Relaxed structures: P41212 SiO2(001) on F-43m LiZnN(110)

2 cells of SiO2(001) on 3 of LiZnN(110), with [100] along [001]; the film is strained by +4.0% and −1.9% in the plane and −1.1% along its normal. The learned potential PET-MAD placed the film on the substrate, for up to three pairs of terminations. DFT then relaxed up to 6 Å on each side of the interface, with the rest of the substrate held and the rest of the film rigid, and the same atoms of each slab alone.

The interface (39 Li, 39 N, 44 O, 22 Si and 39 Zn atoms), relaxed in r2SCAN+rVV10:
183
Lattice="0 4.8597 0 -10.309 0 0 0 0 53.76" pbc="T T F"
Li -6.876 0.002 6.877
Li -3.439 0.002 6.877
Li -0.003 0.002 6.877
N -8.588 3.62 7.235
N -5.152 3.62 7.235
N -1.715 3.62 7.235
Zn -6.872 2.649 7.393
Zn -3.436 2.649 7.393
Zn 0 2.649 7.393
Zn -8.592 4.84 8.833
Zn -5.156 4.84 8.833
Zn -1.72 4.84 8.833
N -6.872 1.208 8.858
N -3.436 1.208 8.858
N 0 1.208 8.858
Li -8.59 2.38 8.972
Li -5.154 2.38 8.972
Li -1.718 2.38 8.972
Li -6.873 0.005 10.591
Li -3.437 0.005 10.591
Li 0 0.005 10.591
Zn -6.872 2.446 10.63
Zn -3.436 2.446 10.63
Zn 0.001 2.446 10.63
N -8.59 3.646 10.62
N -5.154 3.646 10.62
N -1.717 3.646 10.62
Zn -8.591 0 12.317
Zn -5.154 0 12.317
Zn -1.718 0 12.317
N -6.873 1.215 12.317
N -3.436 1.215 12.317
N 0 1.215 12.317
Li -8.591 2.43 12.317
Li -5.154 2.43 12.317
Li -1.718 2.43 12.317
Li -6.873 0 14.035
Li -3.436 0 14.035
Li 0 0 14.035
Zn -6.873 2.43 14.035
Zn -3.436 2.43 14.035
Zn 0 2.43 14.035
N -8.591 3.645 14.035
N -5.154 3.645 14.035
N -1.718 3.645 14.035
Zn -8.591 0 15.753
Zn -5.154 0 15.753
Zn -1.718 0 15.753
N -6.873 1.215 15.753
N -3.436 1.215 15.753
N 0 1.215 15.753
Li -8.591 2.43 15.753
Li -5.154 2.43 15.753
Li -1.718 2.43 15.753
Li -6.873 0 17.471
Li -3.436 0 17.471
Li 0 0 17.471
Zn -6.873 2.43 17.471
Zn -3.436 2.43 17.471
Zn 0 2.43 17.471
N -8.591 3.645 17.471
N -5.154 3.645 17.471
N -1.718 3.645 17.471
Zn -8.591 0 19.19
Zn -5.154 0 19.19
Zn -1.718 0 19.19
N -6.873 1.215 19.19
N -3.436 1.215 19.19
N 0 1.215 19.19
Li -8.591 2.43 19.19
Li -5.154 2.43 19.19
Li -1.718 2.43 19.19
Li -6.873 0 20.908
Li -3.436 0 20.908
Li 0 0 20.908
Zn -6.873 2.43 20.908
Zn -3.436 2.43 20.908
Zn 0 2.43 20.908
N -8.591 3.645 20.908
N -5.154 3.645 20.908
N -1.718 3.645 20.908
Zn -8.591 0 22.626
Zn -5.154 0 22.626
Zn -1.718 0 22.626
N -6.873 1.215 22.626
N -3.436 1.215 22.626
N 0 1.215 22.626
Li -8.591 2.43 22.626
Li -5.154 2.43 22.626
Li -1.718 2.43 22.626
Zn -6.844 2.457 24.264
Zn -3.387 2.471 24.314
Zn -0.046 2.483 24.277
N -8.597 3.64 24.271
Li -6.858 0.006 24.403
Li -0.122 0.05 24.373
N -5.125 3.653 24.383
N -1.725 3.662 24.376
Li -3.356 0.033 24.459
Li -8.581 2.381 25.787
Li -5.129 2.336 25.892
N -6.833 1.176 26.003
N -0.025 1.247 26.003
Zn -8.742 4.819 26.032
Li -1.664 2.476 26.087
N -3.426 1.239 26.155
Zn -5.094 4.859 26.21
Zn -1.66 0.092 26.474
Zn -6.921 2.591 27.345
N -8.472 3.639 27.542
Zn -9.932 2.35 27.58
Zn -3.544 2.617 27.615
Li -7.163 0.161 27.826
N -5.289 3.538 27.837
N -1.837 3.537 27.927
Li -2.993 0.071 29.033
O -10.062 2.507 29.5
Si -1.274 3.004 29.457
Li -8.544 3.53 29.541
Si -5.508 3.908 29.514
O -6.531 0.41 29.617
O -2.119 1.622 29.889
O -6.658 2.885 30.242
O -4.153 4.162 30.232
O -1.481 4.085 30.66
Si -6.631 1.408 30.926
Si -1.633 0.728 31.189
O -7.974 1.086 31.765
O -0.243 1.203 31.831
O -5.369 1.294 31.884
O -2.719 0.97 32.323
Si -9.274 0.829 32.715
Si -4.206 0.788 32.868
O -9.367 4.15 33.209
O -4.417 4.102 33.257
O -9.279 1.708 34.071
O -4.255 1.679 34.217
Si -9.166 3.242 34.551
Si -4.012 3.242 34.551
O -7.638 3.47 35.026
O -2.484 3.47 35.026
O -10.218 3.592 35.728
O -5.063 3.592 35.728
Si -6.591 3.824 36.203
Si -1.437 3.824 36.203
O -6.779 0.509 36.624
O -1.625 0.509 36.624
O -6.898 2.939 37.518
O -1.743 2.939 37.518
Si -7.082 1.394 37.94
Si -1.927 1.394 37.94
O -8.61 1.168 38.417
O -3.455 1.168 38.417
O -6.03 1.046 39.117
O -0.876 1.046 39.117
Si -9.657 0.813 39.594
Si -4.503 0.813 39.594
O -9.47 4.128 40.014
O -4.316 4.128 40.014
O -9.348 1.696 40.91
O -4.194 1.696 40.91
Si -9.166 3.242 41.33
Si -4.012 3.242 41.33
O -7.638 3.47 41.804
O -2.484 3.47 41.804
O -10.216 3.607 42.505
O -5.061 3.607 42.505
Si -6.592 3.84 42.976
Si -1.437 3.84 42.976
O -6.78 0.533 43.379
O -1.625 0.533 43.379
O -6.867 2.963 44.306
O -1.712 2.963 44.306
Si -7.007 1.413 44.721
Si -1.853 1.413 44.721
O -8.51 1.181 45.272
O -3.355 1.181 45.272
O -5.894 1.007 45.818
O -0.739 1.007 45.818
Si -9.612 0.355 46.093
Si -4.457 0.355 46.093
O -9.358 3.947 46.877
O -4.204 3.947 46.877

The strained slab of P41212 SiO2(001) alone (44 O and 22 Si atoms), relaxed in r2SCAN+rVV10:
66
Lattice="0 4.8597 0 -10.309 0 0 0 0 32" pbc="T T F"
O -4.794 3.463 7.097
O -9.959 3.671 7.167
Si -0.921 3.222 7.848
Si -6.052 3.887 7.818
O -6.666 0.501 7.954
O -1.529 1.745 7.956
O -6.931 2.972 8.808
O -1.843 4.132 8.806
Si -1.885 0.829 9.239
Si -7.02 1.418 9.239
O -8.505 1.159 9.791
O -3.352 1.168 9.808
O -5.939 1.102 10.406
O -0.773 1.115 10.387
Si -9.588 0.821 10.929
Si -4.445 0.827 10.943
O -9.466 4.128 11.357
O -4.318 4.129 11.36
O -9.332 1.698 12.262
O -4.179 1.696 12.277
Si -9.161 3.25 12.679
Si -4.006 3.25 12.679
O -7.633 3.477 13.153
O -2.478 3.477 13.153
O -10.212 3.599 13.855
O -5.057 3.599 13.855
Si -6.585 3.831 14.331
Si -1.431 3.831 14.331
O -6.774 0.516 14.752
O -1.619 0.516 14.752
O -6.892 2.947 15.646
O -1.737 2.947 15.646
Si -7.076 1.402 16.068
Si -1.921 1.402 16.068
O -8.604 1.176 16.544
O -3.449 1.176 16.544
O -6.024 1.054 17.245
O -0.87 1.054 17.245
Si -9.651 0.821 17.722
Si -4.497 0.821 17.722
O -9.464 4.135 18.142
O -4.31 4.135 18.142
O -9.342 1.704 19.037
O -4.188 1.704 19.037
Si -9.161 3.25 19.457
Si -4.006 3.25 19.457
O -7.633 3.477 19.931
O -2.478 3.477 19.931
O -10.21 3.615 20.633
O -5.055 3.615 20.633
Si -6.586 3.847 21.104
Si -1.431 3.847 21.104
O -6.774 0.54 21.507
O -1.619 0.54 21.507
O -6.861 2.971 22.434
O -1.706 2.971 22.434
Si -7.002 1.421 22.849
Si -1.847 1.421 22.849
O -8.504 1.189 23.4
O -3.349 1.189 23.4
O -5.888 1.014 23.946
O -0.733 1.014 23.946
Si -9.606 0.363 24.221
Si -4.451 0.363 24.221
O -9.352 3.954 25.005
O -4.198 3.954 25.005

The interface (39 Li, 39 N, 44 O, 22 Si and 39 Zn atoms), relaxed in r2SCAN+rVV10:
183
Lattice="0 4.8597 0 -10.309 0 0 0 0 56" pbc="T T F"
Li -6.876 0.002 7.559
Li -3.439 0.002 7.559
Li -0.003 0.002 7.559
N -8.588 3.62 7.917
N -5.152 3.62 7.917
N -1.715 3.62 7.917
Zn -6.872 2.649 8.075
Zn -3.436 2.649 8.075
Zn 0 2.649 8.075
N -6.872 1.208 9.54
N -3.436 1.208 9.54
N 0 1.208 9.54
Zn -8.592 4.84 9.515
Zn -5.156 4.84 9.515
Zn -1.72 4.84 9.515
Li -8.59 2.38 9.653
Li -5.154 2.38 9.653
Li -1.718 2.38 9.653
Li -6.873 0.005 11.272
Li -3.437 0.005 11.272
Li 0 0.005 11.272
Zn -6.872 2.446 11.312
Zn -3.436 2.446 11.312
Zn 0.001 2.446 11.312
N -8.59 3.646 11.302
N -5.154 3.646 11.302
N -1.717 3.646 11.302
Zn -8.591 0 12.999
Zn -5.154 0 12.999
Zn -1.718 0 12.999
N -6.873 1.215 12.999
N -3.436 1.215 12.999
N 0 1.215 12.999
Li -8.591 2.43 12.999
Li -5.154 2.43 12.999
Li -1.718 2.43 12.999
Li -6.873 0 14.717
Li -3.436 0 14.717
Li 0 0 14.717
Zn -6.873 2.43 14.717
Zn -3.436 2.43 14.717
Zn 0 2.43 14.717
N -8.591 3.645 14.717
N -5.154 3.645 14.717
N -1.718 3.645 14.717
Zn -8.591 0 16.435
Zn -5.154 0 16.435
Zn -1.718 0 16.435
N -6.873 1.215 16.435
N -3.436 1.215 16.435
N 0 1.215 16.435
Li -8.591 2.43 16.435
Li -5.154 2.43 16.435
Li -1.718 2.43 16.435
Li -6.873 0 18.153
Li -3.436 0 18.153
Li 0 0 18.153
Zn -6.873 2.43 18.153
Zn -3.436 2.43 18.153
Zn 0 2.43 18.153
N -8.591 3.645 18.153
N -5.154 3.645 18.153
N -1.718 3.645 18.153
Zn -8.591 0 19.871
Zn -5.154 0 19.871
Zn -1.718 0 19.871
N -6.873 1.215 19.871
N -3.436 1.215 19.871
N 0 1.215 19.871
Li -8.591 2.43 19.871
Li -5.154 2.43 19.871
Li -1.718 2.43 19.871
Li -6.873 0 21.59
Li -3.436 0 21.59
Li 0 0 21.59
Zn -6.873 2.43 21.59
Zn -3.436 2.43 21.59
Zn 0 2.43 21.59
N -8.591 3.645 21.59
N -5.154 3.645 21.59
N -1.718 3.645 21.59
Zn -8.591 0 23.308
Zn -5.154 0 23.308
Zn -1.718 0 23.308
N -6.873 1.215 23.308
N -3.436 1.215 23.308
N 0 1.215 23.308
Li -8.591 2.43 23.308
Li -5.154 2.43 23.308
Li -1.718 2.43 23.308
Li -10.205 0.002 25.045
Zn -6.868 2.437 24.983
Zn -10.295 2.453 24.996
Zn -3.441 2.486 24.997
N -8.594 3.639 25.028
N -5.163 3.646 24.981
Li -3.603 0.045 25.058
N -1.704 3.671 25.077
Li -6.852 4.859 25.119
Zn -1.758 0.245 26.513
Li -5.183 2.513 26.64
N -0.011 1.195 26.706
N -3.423 1.289 26.698
Li -8.543 2.393 26.651
N -6.902 1.228 26.757
Li -1.665 2.522 26.805
Zn -8.597 4.819 26.928
Zn -5.175 0.114 27.016
Zn -3.503 2.529 28.322
Zn -10.115 2.248 28.383
Zn -6.848 2.563 28.365
N -5.121 3.561 28.362
N -8.664 3.533 28.518
N -1.644 2.535 29.183
Li -7.374 0.016 29.263
Li -0.439 4.311 29.502
Li -4.875 4.715 29.805
O -6.169 1.331 29.979
Si -2.035 1.933 30.69
O -3.701 1.78 30.891
O -1.345 0.429 31.07
Si -5.323 2.06 31.119
O -5.608 3.666 31.432
O -1.426 2.804 31.941
Si -1.353 4.335 32.418
O -5.758 1.278 32.489
Si -6.147 4.585 32.703
O -7.733 4.389 32.938
O -2.745 4.681 33.177
O -0.026 4.485 33.354
O -5.312 4.154 34.008
Si -8.896 4.147 34.056
Si -3.732 4.112 34.325
O -3.442 2.546 34.561
O -8.784 2.632 34.606
O -8.642 0.199 35.373
O -3.454 0.119 35.647
Si -8.423 1.705 35.91
Si -3.269 1.705 35.91
O -6.895 1.933 36.384
O -1.741 1.933 36.384
O -9.475 2.055 37.086
O -4.32 2.055 37.086
Si -5.848 2.287 37.561
Si -0.694 2.287 37.561
O -6.036 3.832 37.983
O -0.882 3.832 37.983
O -6.155 1.402 38.876
O -1 1.402 38.876
Si -6.338 4.717 39.298
Si -1.184 4.717 39.298
O -7.866 4.491 39.775
O -2.712 4.491 39.775
O -5.287 4.369 40.475
O -0.133 4.369 40.475
Si -8.914 4.136 40.952
Si -3.76 4.136 40.952
O -8.727 2.591 41.372
O -3.572 2.591 41.372
O -8.605 0.159 42.268
O -3.45 0.159 42.268
Si -8.423 1.705 42.688
Si -3.269 1.705 42.688
O -6.895 1.933 43.162
O -1.741 1.933 43.162
O -9.476 2.05 43.865
O -4.321 2.05 43.865
Si -5.849 2.297 44.338
Si -0.694 2.297 44.338
O -6.025 3.843 44.758
O -0.871 3.843 44.758
O -6.152 1.414 45.657
O -0.998 1.414 45.657
Si -6.225 4.722 46.097
Si -1.07 4.722 46.097
O -7.67 4.387 46.737
O -2.515 4.387 46.737
O -10.204 4.422 47.163
O -5.049 4.422 47.163
Si -8.825 0.275 47.569
Si -3.67 0.275 47.569
O -8.65 1.51 48.423
O -3.495 1.51 48.423

The strained slab of P41212 SiO2(001) alone (44 O and 22 Si atoms), relaxed in r2SCAN+rVV10:
66
Lattice="0 4.8597 0 -10.309 0 0 0 0 33.6" pbc="T T F"
O -5.623 1.816 7.285
Si -5.418 2.112 8.749
O -1.421 0.033 9.157
O -3.806 1.676 9.319
O -5.538 3.65 9.373
Si -2.442 1.153 9.781
O -6.264 1.305 9.943
O -1.486 2.352 10.347
Si -6.231 4.644 10.391
Si -1.242 3.926 10.457
O -7.735 4.291 10.904
O -2.652 4.719 11.118
O -0.013 4.308 11.387
O -5.293 4.548 11.774
Si -8.828 4.112 12.039
Si -3.833 4.194 12.235
O -3.55 2.626 12.533
O -8.79 2.601 12.576
O -8.651 0.195 13.352
O -3.45 0.153 13.56
Si -8.45 1.722 13.869
Si -3.295 1.722 13.869
O -6.922 1.95 14.343
O -1.767 1.95 14.343
O -9.501 2.072 15.046
O -4.347 2.072 15.046
Si -5.874 2.304 15.521
Si -0.72 2.304 15.521
O -6.063 3.849 15.942
O -0.908 3.849 15.942
O -6.181 1.419 16.836
O -1.027 1.419 16.836
Si -6.365 4.734 17.258
Si -1.21 4.734 17.258
O -7.893 4.508 17.735
O -2.738 4.508 17.735
O -5.314 4.386 18.435
O -0.159 4.386 18.435
Si -8.941 4.153 18.912
Si -3.786 4.153 18.912
O -8.754 2.608 19.332
O -3.599 2.608 19.332
O -8.632 0.177 20.227
O -3.477 0.177 20.227
Si -8.45 1.722 20.648
Si -3.295 1.722 20.648
O -6.922 1.95 21.122
O -1.767 1.95 21.122
O -9.502 2.067 21.825
O -4.348 2.067 21.825
Si -5.875 2.314 22.298
Si -0.721 2.314 22.298
O -6.052 3.86 22.718
O -0.897 3.86 22.718
O -6.179 1.431 23.616
O -1.024 1.431 23.616
Si -6.251 4.739 24.057
Si -1.097 4.739 24.057
O -7.696 4.404 24.697
O -2.541 4.404 24.697
O -10.23 4.439 25.123
O -5.075 4.439 25.123
Si -8.851 0.293 25.529
Si -3.697 0.293 25.529
O -8.677 1.527 26.383
O -3.522 1.527 26.383
